Relaxed structures: Fm-3m SrF2(110) on Pnma YScO3(001)

2 cells of SrF2(110) on 1 of YScO3(001), with [001] along [100]; the film is strained by −1.0% and −3.4% in the plane and +2.0% along its normal. The learned potential PET-MAD placed the film on the substrate, for up to three pairs of terminations. DFT then relaxed up to 6 Å on each side of the interface, with the rest of the substrate held and the rest of the film rigid, and the same atoms of each slab alone.

The interface (36 F, 42 O, 14 Sc, 18 Sr and 14 Y atoms), relaxed in r2SCAN+rVV10:
124
Lattice="5.7148 0 0 0 7.8883 0 0 0 50.4" pbc="T T F"
O 2.09 3.762 6.747
O 2.092 0.181 6.75
O 0.326 5.915 7.016
Y 3.076 1.974 7.487
Sc 0.224 3.983 7.531
Y 2.609 5.918 7.519
Sc 0.224 7.848 7.537
O 5.346 1.972 7.783
O 4.062 4.486 8.604
O 4.067 7.343 8.606
O 1.082 4.363 9.294
O 1.086 7.458 9.294
O 2.532 1.971 9.562
Y 5.357 5.912 10.072
Sc 2.9 3.961 10.239
Sc 2.902 7.87 10.239
Y 0.382 1.973 10.349
O 3.196 5.916 10.94
O 4.611 0.572 11.278
O 4.612 3.376 11.278
O 1.756 0.532 11.911
O 1.756 3.413 11.911
O 0.326 5.916 12.234
Y 3.221 1.972 12.834
Sc 0 0 12.936
Sc 0 3.944 12.936
Y 2.494 5.916 13.039
O 5.389 1.972 13.638
O 3.959 4.476 13.962
O 3.959 7.357 13.962
O 1.102 4.476 14.619
O 1.102 7.357 14.619
O 2.531 1.972 14.943
Y 5.351 5.916 15.542
Sc 2.857 0 15.645
Sc 2.857 3.944 15.645
Y 0.364 1.972 15.747
O 3.183 5.916 16.347
O 4.613 0.532 16.67
O 4.613 3.413 16.67
O 1.756 0.532 17.328
O 1.756 3.413 17.328
O 0.326 5.916 17.651
Y 3.221 1.972 18.251
Sc 0 0 18.353
Sc 0 3.944 18.353
Y 2.494 5.916 18.456
O 5.389 1.972 19.055
O 3.959 4.476 19.379
O 3.959 7.357 19.379
O 1.136 4.503 20.009
O 1.136 7.331 20.009
O 2.538 1.972 20.392
Y 5.329 5.916 20.942
Sc 2.835 0 21.063
Sc 2.834 3.943 21.063
Y 0.375 1.971 21.183
O 3.163 5.916 21.779
O 4.738 0.303 21.869
O 4.738 3.64 21.868
O 1.7 0.522 22.772
O 1.7 3.42 22.77
O 0.349 5.916 23.374
Sc 5.511 0.031 23.643
Sc 5.511 3.914 23.642
Y 2.571 5.917 23.863
Y 2.986 1.972 23.98
O 5.262 1.972 24.08
O 3.702 4.178 24.589
O 3.703 7.654 24.59
F 2.298 1.972 26.107
F 2.085 5.917 26.464
Sr 3.574 3.978 26.978
Sr 3.574 7.856 26.979
F 4.944 5.917 27.105
F 4.895 1.973 27.199
F 2.067 0.043 28.945
F 2.067 3.902 28.945
Sr 0.636 5.917 28.991
Sr 0.555 1.973 29.105
F 4.889 3.976 29.153
F 4.89 7.858 29.153
F 1.994 1.973 31.135
Sr 3.453 3.954 31.138
F 1.992 5.917 31.097
Sr 3.453 7.879 31.138
F 4.901 1.973 31.158
F 4.921 5.917 31.151
F 2.044 0.001 33.214
F 4.84 0 33.214
Sr 0.585 1.973 33.215
F 2.044 3.946 33.214
F 4.84 3.944 33.214
Sr 0.585 5.917 33.215
Sr 3.443 0.001 35.297
F 1.983 1.972 35.297
F 4.901 1.974 35.297
Sr 3.443 3.945 35.297
F 1.983 5.916 35.297
F 4.901 5.918 35.297
F 2.044 0.001 37.38
F 4.84 0 37.38
Sr 0.585 1.973 37.38
F 2.044 3.946 37.38
F 4.84 3.944 37.38
Sr 0.585 5.917 37.38
Sr 3.443 0.001 39.441
Sr 3.443 3.946 39.441
F 1.98 1.972 39.474
F 4.909 1.972 39.473
F 1.98 5.916 39.474
F 4.909 5.916 39.473
F 2.045 3.942 41.519
F 4.839 3.942 41.517
F 2.045 7.886 41.519
F 4.839 7.886 41.517
Sr 0.585 1.97 41.603
Sr 0.585 5.914 41.603
Sr 3.443 3.94 43.479
Sr 3.443 7.885 43.479
F 2.061 1.968 43.619
F 4.828 1.969 43.618
F 2.061 5.912 43.619
F 4.828 5.913 43.618

The strained slab of Fm-3m SrF2(110) alone (36 F and 18 Sr atoms), relaxed in r2SCAN+rVV10:
54
Lattice="5.7148 0 0 0 7.8883 0 0 0 30.24" pbc="T T F"
F 2.003 1.967 6.798
F 4.769 1.969 6.797
F 2.002 5.912 6.798
F 4.772 5.911 6.796
Sr 3.385 3.941 6.94
Sr 3.385 7.884 6.941
Sr 0.527 1.971 8.811
Sr 0.528 5.914 8.813
F 1.988 3.942 8.899
F 4.784 3.942 8.9
F 1.986 7.886 8.899
F 4.783 7.885 8.898
F 1.915 1.971 10.946
F 4.844 1.972 10.948
F 1.917 5.916 10.945
F 4.844 5.915 10.949
Sr 3.382 0 10.978
Sr 3.382 3.944 10.979
F 1.981 0.002 13.038
F 4.778 0 13.039
Sr 0.523 1.973 13.039
F 1.981 3.946 13.038
F 4.778 3.944 13.039
Sr 0.523 5.917 13.039
Sr 3.38 0.001 15.122
F 1.92 1.972 15.121
F 4.839 1.974 15.121
Sr 3.38 3.945 15.122
F 1.92 5.917 15.121
F 4.839 5.918 15.121
F 1.981 0.002 17.204
F 4.778 0 17.204
Sr 0.523 1.973 17.204
F 1.981 3.946 17.204
F 4.778 3.944 17.204
Sr 0.523 5.917 17.204
Sr 3.381 0.002 19.265
F 1.917 1.972 19.298
F 4.846 1.972 19.297
Sr 3.381 3.946 19.265
F 1.917 5.916 19.298
F 4.846 5.916 19.297
F 1.982 3.943 21.343
F 4.776 3.942 21.342
F 1.982 7.887 21.343
F 4.776 7.887 21.342
Sr 0.522 1.97 21.427
Sr 0.522 5.914 21.427
Sr 3.38 3.941 23.303
Sr 3.38 7.885 23.303
F 1.999 1.968 23.444
F 4.766 1.969 23.442
F 1.999 5.912 23.444
F 4.766 5.913 23.442
